Relaxed structures from a DFT study of Zn on Ru's site at the prismatic ⟨a⟩ edge dislocation in Ru (P63/mmc)

They can include metastable forms and reference structures, such as a clean host or a free molecule. Learned potentials proposed many of the starting structures, and made any amorphous part.

The defect in the dipole's cell (Ru647Zn), relaxed in PBEsol with the first 422 atoms held:
648
Lattice="36.5623 0 0 1.2785 27.9945 0 0 0 8.4954" pbc="T T T"
Ru 33.139 1.44 0.001
Ru 16.396 1.511 0.001
Ru 13.59 1.647 0.001
Ru 35.95 1.571 0.001
Ru 2.203 1.706 0.001
Ru 5.069 1.844 0.001
Ru 10.767 1.772 0.001
Ru 7.897 1.909 0.001
Ru 20.654 3.629 0.001
Ru 28.887 3.576 0.001
Ru 17.89 3.741 0.001
Ru 31.65 3.666 0.001
Ru 34.426 3.784 0.001
Ru 0.657 3.914 0.001
Ru 15.121 3.865 0.001
Ru 12.313 3.998 0.001
Ru 3.474 4.056 0.001
Ru 9.509 4.143 0.001
Ru 6.395 4.243 0.001
Ru 22.066 5.915 0.001
Ru 24.777 5.869 0.001
Ru 27.488 5.876 0.001
Ru 30.207 5.932 0.001
Ru 19.352 6 0.001
Ru 32.933 6.026 0.001
Ru 16.627 6.112 0.001
Ru 35.669 6.143 0.001
Ru 13.882 6.231 0.001
Ru 1.887 6.271 0.001
Ru 4.671 6.44 0
Ru 8.126 6.424 0.002
Ru 11.076 6.373 0.001
Ru 23.445 8.224 0.001
Ru 26.122 8.202 0.002
Ru 28.802 8.229 0.001
Ru 20.774 8.295 0.001
Ru 31.477 8.304 0.001
Ru 18.115 8.397 0.001
Ru 34.137 8.417 0.001
Ru 15.479 8.521 0.001
Ru 36.764 8.554 0.001
Ru 2.775 8.739 0.001
Ru 12.884 8.674 0.001
Ru 5.314 8.927 0
Ru 10.343 8.872 0.001
Ru 7.816 8.973 0
Ru 24.787 10.545 0.002
Ru 27.44 10.544 0.001
Ru 22.142 10.601 0.001
Ru 30.089 10.6 0.002
Ru 19.509 10.702 0.001
Ru 32.725 10.705 0.001
Ru 16.89 10.828 0.001
Ru 35.343 10.842 0.001
Ru 1.378 11.002 0.001
Ru 14.286 10.968 0.001
Ru 11.699 11.111 0
Ru 3.963 11.15 0
Ru 9.12 11.232 0
Ru 6.54 11.268 0
Ru 18.256 13.143 0.001
Ru 33.964 13.14 0.001
Ru 15.657 13.281 0.001
Ru 36.562 13.297 0.001
Ru 2.6 13.446 0.001
Ru 13.059 13.422 0.001
Ru 10.453 13.534 0
Ru 5.211 13.555 0
Ru 7.834 13.588 0
Ru 17.01 15.596 0.001
Ru 35.2 15.591 0.001
Ru 1.245 15.732 0.001
Ru 14.404 15.726 0.001
Ru 3.868 15.844 0.001
Ru 11.784 15.834 0.001
Ru 6.508 15.903 0
Ru 9.151 15.898 0
Ru 15.769 18.034 0.001
Ru 36.43 18.025 0.001
Ru 2.503 18.141 0.001
Ru 13.133 18.141 0.001
Ru 5.159 18.216 0.001
Ru 7.822 18.243 0
Ru 10.483 18.217 0.001
Ru 1.092 20.422 0.001
Ru 14.523 20.439 0.001
Ru 3.776 20.514 0.001
Ru 11.845 20.524 0.001
Ru 6.469 20.566 0.001
Ru 9.158 20.57 0.001
Ru 2.343 22.786 0.001
Ru 13.249 22.813 0.001
Ru 5.077 22.868 0.001
Ru 7.804 22.904 0.001
Ru 10.526 22.884 0.001
Ru 37.432 25.022 0.001
Ru 3.651 25.136 0.001
Ru 14.694 25.067 0.001
Ru 6.417 25.216 0.001
Ru 9.171 25.229 0.001
Ru 11.925 25.176 0.001
Ru 35.924 27.229 0.001
Ru 16.175 27.292 0.001
Ru 2.173 27.36 0.001
Ru 13.38 27.418 0.001
Ru 4.981 27.483 0.001
Ru 10.567 27.534 0.001
Ru 7.786 27.562 0.001
Ru 14.957 0.839 2.125
Ru 34.579 0.771 2.125
Ru 0.827 0.902 2.125
Ru 3.659 1.037 2.125
Ru 12.157 0.965 2.125
Ru 6.496 1.134 2.125
Ru 9.307 1.102 2.125
Ru 19.245 2.928 2.125
Ru 30.288 2.863 2.125
Ru 16.472 3.05 2.125
Ru 33.07 2.978 2.125
Ru 35.86 3.106 2.125
Ru 2.108 3.243 2.125
Ru 13.678 3.187 2.125
Ru 10.872 3.315 2.124
Ru 4.968 3.399 2.125
Ru 7.934 3.515 2.124
Ru 23.413 5.112 2.125
Ru 26.134 5.093 2.125
Ru 28.861 5.13 2.125
Ru 20.689 5.183 2.125
Ru 31.595 5.213 2.125
Ru 17.957 5.288 2.125
Ru 34.339 5.323 2.125
Ru 0.541 5.446 2.125
Ru 15.217 5.404 2.125
Ru 12.43 5.527 2.125
Ru 3.346 5.568 2.125
Ru 6.318 5.638 2.125
Ru 9.603 5.611 2.124
Ru 24.779 7.427 2.125
Ru 27.469 7.432 2.125
Ru 22.092 7.472 2.125
Ru 30.161 7.484 2.125
Ru 19.414 7.556 2.125
Ru 32.845 7.577 2.125
Ru 16.748 7.666 2.125
Ru 35.508 7.695 2.125
Ru 1.57 7.84 2.125
Ru 14.112 7.795 2.125
Ru 4.108 8.04 2.125
Ru 6.596 8.019 2.122
Ru 11.534 7.96 2.124
Ru 9.025 8.075 2.125
Ru 23.453 9.779 2.125
Ru 26.115 9.755 2.125
Ru 28.778 9.782 2.125
Ru 20.803 9.855 2.125
Ru 31.433 9.858 2.125
Ru 18.169 9.961 2.125
Ru 34.069 9.974 2.125
Ru 15.552 10.085 2.125
Ru 36.681 10.11 2.125
Ru 12.957 10.219 2.124
Ru 2.706 10.267 2.124
Ru 5.28 10.43 2.124
Ru 10.38 10.374 2.124
Ru 7.823 10.495 2.124
Ru 19.533 12.269 2.125
Ru 32.691 12.267 2.125
Ru 16.926 12.399 2.125
Ru 35.298 12.409 2.125
Ru 14.328 12.541 2.125
Ru 1.331 12.571 2.125
Ru 3.927 12.704 2.124
Ru 11.735 12.678 2.124
Ru 6.529 12.803 2.124
Ru 9.135 12.777 2.124
Ru 15.679 14.852 2.125
Ru 36.534 14.86 2.125
Ru 2.579 14.997 2.124
Ru 13.073 14.981 2.124
Ru 5.198 15.096 2.124
Ru 7.83 15.126 2.124
Ru 10.457 15.081 2.124
Ru 1.212 17.295 2.125
Ru 14.427 17.294 2.125
Ru 3.847 17.399 2.124
Ru 11.796 17.395 2.124
Ru 6.497 17.454 2.124
Ru 9.149 17.451 2.124
Ru 2.46 19.695 2.125
Ru 13.163 19.7 2.124
Ru 5.136 19.769 2.124
Ru 7.815 19.795 2.124
Ru 10.493 19.772 2.124
Ru 1.005 21.973 2.125
Ru 14.585 21.995 2.125
Ru 3.73 22.066 2.125
Ru 6.45 22.121 2.124
Ru 9.16 22.127 2.124
Ru 11.872 22.081 2.124
Ru 2.289 24.333 2.125
Ru 5.052 24.422 2.124
Ru 10.537 24.442 2.125
Ru 13.284 24.367 2.125
Ru 7.796 24.463 2.124
Ru 14.748 26.611 2.125
Ru 37.363 26.559 2.125
Ru 3.606 26.682 2.125
Ru 11.949 26.733 2.125
Ru 6.4 26.777 2.125
Ru 9.174 26.795 2.124
Ru 33.139 1.44 4.249
Ru 16.396 1.511 4.249
Ru 13.59 1.647 4.249
Ru 35.95 1.571 4.249
Ru 2.203 1.706 4.249
Ru 5.069 1.844 4.248
Ru 10.767 1.772 4.249
Ru 7.897 1.909 4.248
Ru 20.654 3.629 4.249
Ru 28.887 3.576 4.249
Ru 17.89 3.741 4.249
Ru 31.65 3.666 4.249
Ru 34.426 3.784 4.249
Ru 0.657 3.914 4.249
Ru 15.121 3.864 4.249
Ru 12.313 3.998 4.249
Ru 3.474 4.056 4.248
Ru 9.509 4.143 4.249
Ru 6.395 4.243 4.249
Ru 22.066 5.915 4.249
Ru 24.777 5.869 4.249
Ru 27.488 5.876 4.249
Ru 30.207 5.932 4.249
Ru 19.352 6 4.249
Ru 32.933 6.026 4.249
Ru 16.627 6.112 4.249
Ru 35.669 6.143 4.249
Ru 13.882 6.231 4.248
Ru 1.887 6.271 4.248
Ru 4.671 6.439 4.248
Ru 8.126 6.424 4.25
Ru 11.076 6.373 4.249
Ru 23.445 8.224 4.249
Ru 26.122 8.202 4.249
Ru 28.802 8.229 4.249
Ru 20.774 8.295 4.249
Ru 31.477 8.304 4.249
Ru 18.115 8.397 4.249
Ru 34.137 8.417 4.249
Ru 15.479 8.521 4.249
Ru 36.764 8.554 4.249
Ru 2.775 8.739 4.248
Ru 12.884 8.674 4.248
Ru 5.314 8.927 4.248
Ru 10.343 8.872 4.249
Ru 7.816 8.973 4.247
Ru 24.787 10.545 4.249
Ru 27.44 10.544 4.249
Ru 22.142 10.601 4.249
Ru 30.089 10.6 4.249
Ru 19.509 10.702 4.249
Ru 32.725 10.705 4.249
Ru 16.89 10.828 4.249
Ru 35.343 10.842 4.249
Ru 1.378 11.002 4.248
Ru 14.286 10.968 4.249
Ru 11.699 11.111 4.248
Ru 3.963 11.15 4.248
Ru 9.12 11.232 4.248
Ru 6.54 11.268 4.248
Ru 18.256 13.143 4.249
Ru 33.964 13.14 4.249
Ru 15.657 13.281 4.249
Ru 36.562 13.297 4.249
Ru 2.6 13.446 4.248
Ru 13.059 13.422 4.248
Ru 10.453 13.534 4.248
Ru 5.211 13.555 4.248
Ru 7.834 13.588 4.248
Ru 17.01 15.596 4.249
Ru 35.2 15.591 4.249
Ru 1.245 15.732 4.248
Ru 14.404 15.726 4.248
Ru 3.868 15.844 4.248
Ru 11.784 15.834 4.248
Ru 6.508 15.903 4.248
Ru 9.151 15.898 4.248
Ru 15.769 18.034 4.249
Ru 36.43 18.025 4.249
Ru 2.503 18.141 4.248
Ru 13.133 18.141 4.248
Ru 5.159 18.216 4.248
Ru 7.822 18.243 4.248
Ru 10.483 18.217 4.248
Ru 1.092 20.422 4.249
Ru 14.523 20.439 4.248
Ru 3.776 20.514 4.248
Ru 11.845 20.524 4.248
Ru 6.469 20.566 4.248
Ru 9.158 20.57 4.248
Ru 2.343 22.786 4.249
Ru 13.249 22.813 4.248
Ru 5.077 22.868 4.248
Ru 7.804 22.904 4.248
Ru 10.526 22.884 4.248
Ru 37.432 25.022 4.249
Ru 3.651 25.136 4.249
Ru 14.694 25.067 4.249
Ru 6.417 25.216 4.248
Ru 9.171 25.229 4.248
Ru 11.925 25.176 4.248
Ru 35.924 27.229 4.249
Ru 16.175 27.292 4.249
Ru 2.173 27.36 4.249
Ru 13.38 27.418 4.249
Ru 4.981 27.483 4.249
Ru 10.567 27.534 4.248
Ru 7.786 27.562 4.248
Ru 14.957 0.839 6.372
Ru 34.579 0.771 6.373
Ru 0.827 0.902 6.372
Ru 3.659 1.037 6.372
Ru 12.157 0.965 6.373
Ru 6.496 1.134 6.372
Ru 9.307 1.102 6.372
Ru 19.245 2.928 6.373
Ru 30.288 2.863 6.373
Ru 16.472 3.05 6.373
Ru 33.07 2.978 6.373
Ru 35.86 3.106 6.372
Ru 2.108 3.243 6.372
Ru 13.678 3.187 6.373
Ru 10.872 3.315 6.372
Ru 4.968 3.399 6.372
Ru 7.934 3.515 6.372
Ru 23.413 5.112 6.373
Ru 26.134 5.093 6.373
Ru 28.861 5.13 6.373
Ru 20.689 5.183 6.373
Ru 31.595 5.213 6.373
Ru 17.957 5.288 6.373
Ru 34.339 5.323 6.372
Ru 0.541 5.446 6.372
Ru 15.217 5.404 6.373
Ru 12.43 5.527 6.373
Ru 3.346 5.568 6.373
Ru 6.318 5.638 6.373
Ru 9.602 5.611 6.372
Ru 24.779 7.427 6.373
Ru 27.469 7.432 6.373
Ru 22.092 7.472 6.373
Ru 30.161 7.484 6.373
Ru 19.414 7.556 6.373
Ru 32.845 7.577 6.372
Ru 16.748 7.666 6.373
Ru 35.508 7.695 6.373
Ru 1.57 7.84 6.373
Ru 14.112 7.795 6.372
Ru 4.108 8.04 6.372
Ru 6.596 8.019 6.37
Ru 11.534 7.96 6.372
Ru 9.025 8.075 6.372
Ru 23.453 9.779 6.373
Ru 26.115 9.755 6.373
Ru 28.778 9.782 6.373
Ru 20.803 9.855 6.373
Ru 31.433 9.858 6.373
Ru 18.169 9.961 6.373
Ru 34.069 9.974 6.373
Ru 15.552 10.085 6.372
Ru 36.681 10.11 6.372
Ru 12.957 10.219 6.372
Ru 2.706 10.267 6.372
Ru 5.28 10.43 6.371
Ru 10.38 10.374 6.372
Ru 7.823 10.495 6.371
Ru 19.533 12.269 6.373
Ru 32.691 12.267 6.373
Ru 16.926 12.399 6.372
Ru 35.298 12.409 6.372
Ru 14.328 12.541 6.372
Ru 1.331 12.571 6.372
Ru 3.927 12.704 6.372
Ru 11.735 12.678 6.372
Ru 6.529 12.803 6.371
Ru 9.135 12.777 6.371
Ru 15.679 14.852 6.372
Ru 36.534 14.86 6.372
Ru 2.579 14.997 6.372
Ru 13.073 14.981 6.372
Ru 5.198 15.096 6.371
Ru 7.83 15.126 6.372
Ru 10.457 15.081 6.371
Ru 1.212 17.295 6.372
Ru 14.427 17.294 6.372
Ru 3.847 17.399 6.372
Ru 11.796 17.395 6.372
Ru 6.497 17.454 6.372
Ru 9.149 17.451 6.372
Ru 2.46 19.695 6.372
Ru 13.163 19.7 6.372
Ru 5.136 19.769 6.372
Ru 7.815 19.795 6.372
Ru 10.493 19.772 6.372
Ru 1.005 21.973 6.372
Ru 14.585 21.995 6.372
Ru 3.73 22.066 6.372
Ru 6.45 22.121 6.372
Ru 9.16 22.127 6.372
Ru 11.872 22.081 6.372
Ru 2.289 24.333 6.372
Ru 5.052 24.422 6.372
Ru 10.537 24.442 6.372
Ru 13.284 24.367 6.372
Ru 7.796 24.463 6.372
Ru 14.748 26.611 6.372
Ru 37.363 26.559 6.372
Ru 3.606 26.682 6.372
Ru 11.949 26.733 6.372
Ru 6.4 26.777 6.372
Ru 9.174 26.795 6.372
Ru 21.999 1.244 0.002
Ru 24.768 1.185 0.001
Ru 27.537 1.209 0.002
Ru 30.337 1.32 0.001
Ru 19.195 1.383 0.001
Ru 23.403 3.546 0.001
Ru 26.141 3.528 0.001
Ru 23.478 12.915 0.002
Ru 26.106 12.875 0.001
Ru 28.738 12.908 0.001
Ru 20.864 13.015 0.001
Ru 31.355 13.006 0.001
Ru 24.799 15.222 0.001
Ru 27.403 15.207 0
Ru 22.2 15.323 0.001
Ru 30.006 15.306 0.001
Ru 19.607 15.45 0.001
Ru 32.602 15.432 0.001
Ru 26.103 17.506 0.006
Ru 23.55 17.624 -0.001
Ru 28.648 17.589 0.001
Ru 31.228 17.739 0.001
Ru 20.97 17.768 0.001
Ru 18.38 17.907 0.001
Ru 33.816 17.888 0.001
Ru 22.374 20.026 0.005
Ru 24.892 19.964 0.029
Ru 27.32 19.986 0.011
Ru 29.828 19.966 0.001
Ru 19.81 20.199 0.004
Ru 32.369 20.168 0.002
Ru 17.181 20.327 0
Ru 34.996 20.302 0.001
Ru 24.238 22.311 0.016
Ru 27.823 22.283 0.014
Ru 30.655 22.435 0.002
Ru 21.465 22.469 0.004
Ru 18.7 22.59 0.001
Ru 33.434 22.555 0.001
Ru 15.973 22.709 0.001
Ru 36.172 22.677 0.002
Ru 26.043 24.372 0.001
Ru 29.03 24.623 0.01
Ru 23.048 24.674 0.005
Ru 20.247 24.81 0.001
Ru 31.859 24.763 0.002
Ru 17.459 24.948 0.001
Ru 34.658 24.9 0.002
Ru 27.44 26.832 0
Ru 24.651 26.852 0.001
Ru 21.784 27.02 -0.001
Ru 30.299 26.966 0.003
Ru 33.124 27.103 0.001
Ru 18.977 27.16 0.002
Ru 23.384 0.435 2.125
Ru 26.148 0.414 2.126
Ru 28.966 0.517 2.125
Ru 20.561 0.571 2.125
Ru 31.769 0.643 2.125
Ru 17.766 0.704 2.125
Ru 22.018 2.809 2.125
Ru 24.769 2.758 2.125
Ru 27.52 2.774 2.125
Ru 24.787 12.1 2.125
Ru 27.429 12.098 2.125
Ru 22.153 12.163 2.125
Ru 30.067 12.158 2.125
Ru 26.101 14.416 2.126
Ru 23.481 14.462 2.125
Ru 28.724 14.451 2.125
Ru 20.876 14.572 2.125
Ru 31.333 14.558 2.125
Ru 18.278 14.712 2.125
Ru 33.934 14.705 2.125
Ru 27.39 16.741 2.125
Ru 24.81 16.765 2.125
Ru 22.233 16.885 2.125
Ru 29.966 16.862 2.126
Ru 19.643 17.02 2.125
Ru 32.557 16.997 2.125
Ru 17.044 17.165 2.125
Ru 35.155 17.157 2.125
Ru 26.111 19.035 2.125
Ru 23.584 19.129 2.124
Ru 28.61 19.092 2.125
Ru 21.037 19.315 2.125
Ru 31.156 19.278 2.125
Ru 33.734 19.446 2.125
Ru 18.447 19.471 2.125
Ru 15.818 19.596 2.125
Ru 36.363 19.58 2.125
Ru 29.415 21.534 2.126
Ru 22.756 21.593 2.126
Ru 25.855 21.613 2.126
Ru 32.099 21.739 2.125
Ru 20.03 21.768 2.125
Ru 17.294 21.881 2.125
Ru 34.855 21.853 2.125
Ru 27.647 23.732 2.125
Ru 24.388 23.82 2.124
Ru 21.612 24.002 2.124
Ru 30.49 23.958 2.126
Ru 18.803 24.132 2.125
Ru 33.311 24.09 2.125
Ru 36.083 24.216 2.125
Ru 16.044 24.255 2.125
Ru 26.053 26.017 2.126
Ru 23.178 26.21 2.125
Ru 28.884 26.155 2.125
Ru 20.342 26.349 2.125
Ru 31.759 26.299 2.125
Ru 34.561 26.434 2.125
Ru 17.54 26.487 2.125
Ru 21.999 1.244 4.248
Ru 24.768 1.185 4.25
Ru 27.538 1.209 4.249
Ru 30.337 1.32 4.249
Ru 19.195 1.383 4.25
Ru 23.403 3.546 4.249
Ru 26.141 3.528 4.249
Ru 23.478 12.915 4.249
Ru 26.106 12.875 4.249
Ru 28.738 12.908 4.25
Ru 20.864 13.015 4.25
Ru 31.355 13.006 4.25
Ru 24.799 15.222 4.25
Ru 22.2 15.322 4.25
Ru 30.006 15.306 4.25
Ru 19.607 15.45 4.249
Ru 32.602 15.432 4.249
Ru 26.102 17.506 4.245
Ru 31.228 17.739 4.25
Ru 20.97 17.768 4.249
Ru 18.38 17.907 4.25
Ru 33.816 17.888 4.249
Ru 22.374 20.025 4.246
Ru 24.891 19.965 4.219
Ru 27.319 19.984 4.24
Ru 29.828 19.966 4.249
Ru 19.81 20.199 4.245
Ru 32.369 20.168 4.249
Ru 17.181 20.327 4.249
Ru 34.996 20.302 4.249
Ru 24.241 22.313 4.236
Ru 27.823 22.282 4.237
Ru 30.655 22.435 4.249
Ru 21.465 22.469 4.246
Ru 18.7 22.59 4.249
Ru 33.434 22.555 4.249
Ru 15.974 22.709 4.248
Ru 36.172 22.677 4.249
Ru 29.029 24.622 4.24
Ru 23.047 24.674 4.246
Ru 20.248 24.81 4.249
Ru 31.86 24.763 4.249
Ru 17.459 24.948 4.248
Ru 34.657 24.9 4.248
Ru 24.651 26.852 4.25
Ru 30.3 26.965 4.247
Ru 33.124 27.104 4.249
Ru 18.977 27.159 4.248
Ru 27.403 15.208 4.251
Ru 23.55 17.624 4.251
Ru 28.648 17.589 4.25
Ru 26.044 24.373 4.252
Ru 27.44 26.832 4.25
Ru 21.783 27.02 4.251
Ru 23.382 0.436 6.373
Ru 26.151 0.416 6.373
Ru 28.964 0.515 6.373
Ru 20.566 0.567 6.373
Ru 31.769 0.643 6.373
Ru 17.766 0.703 6.373
Ru 22.018 2.809 6.373
Ru 24.769 2.756 6.373
Ru 27.52 2.774 6.373
Ru 24.786 12.101 6.373
Ru 27.429 12.099 6.373
Ru 22.153 12.162 6.373
Ru 30.067 12.158 6.373
Ru 26.101 14.416 6.373
Ru 23.483 14.464 6.373
Ru 28.722 14.453 6.373
Ru 20.877 14.574 6.373
Ru 31.332 14.56 6.373
Ru 18.278 14.712 6.373
Ru 33.933 14.705 6.373
Ru 27.384 16.749 6.373
Ru 24.812 16.766 6.373
Ru 22.235 16.895 6.373
Ru 29.963 16.869 6.373
Ru 19.643 17.018 6.373
Ru 32.556 16.997 6.373
Ru 17.043 17.165 6.373
Ru 35.155 17.157 6.373
Ru 23.591 19.144 6.372
Ru 26.094 19.052 6.373
Ru 28.598 19.106 6.373
Ru 21.038 19.318 6.373
Ru 31.153 19.279 6.373
Ru 33.734 19.447 6.373
Ru 18.449 19.472 6.373
Ru 15.819 19.596 6.372
Ru 36.363 19.58 6.373
Ru 29.426 21.54 6.374
Ru 22.705 21.579 6.372
Zn 25.999 21.662 6.374
Ru 32.1 21.74 6.373
Ru 20.034 21.77 6.373
Ru 17.291 21.881 6.373
Ru 34.856 21.853 6.373
Ru 24.406 23.807 6.372
Ru 27.673 23.769 6.373
Ru 21.613 23.998 6.373
Ru 30.488 23.959 6.373
Ru 18.802 24.132 6.372
Ru 33.313 24.091 6.373
Ru 36.082 24.216 6.373
Ru 16.045 24.256 6.373
Ru 26.048 26.012 6.373
Ru 28.896 26.149 6.373
Ru 23.185 26.193 6.372
Ru 20.338 26.349 6.373
Ru 31.758 26.3 6.373
Ru 34.562 26.434 6.373
Ru 17.541 26.487 6.372
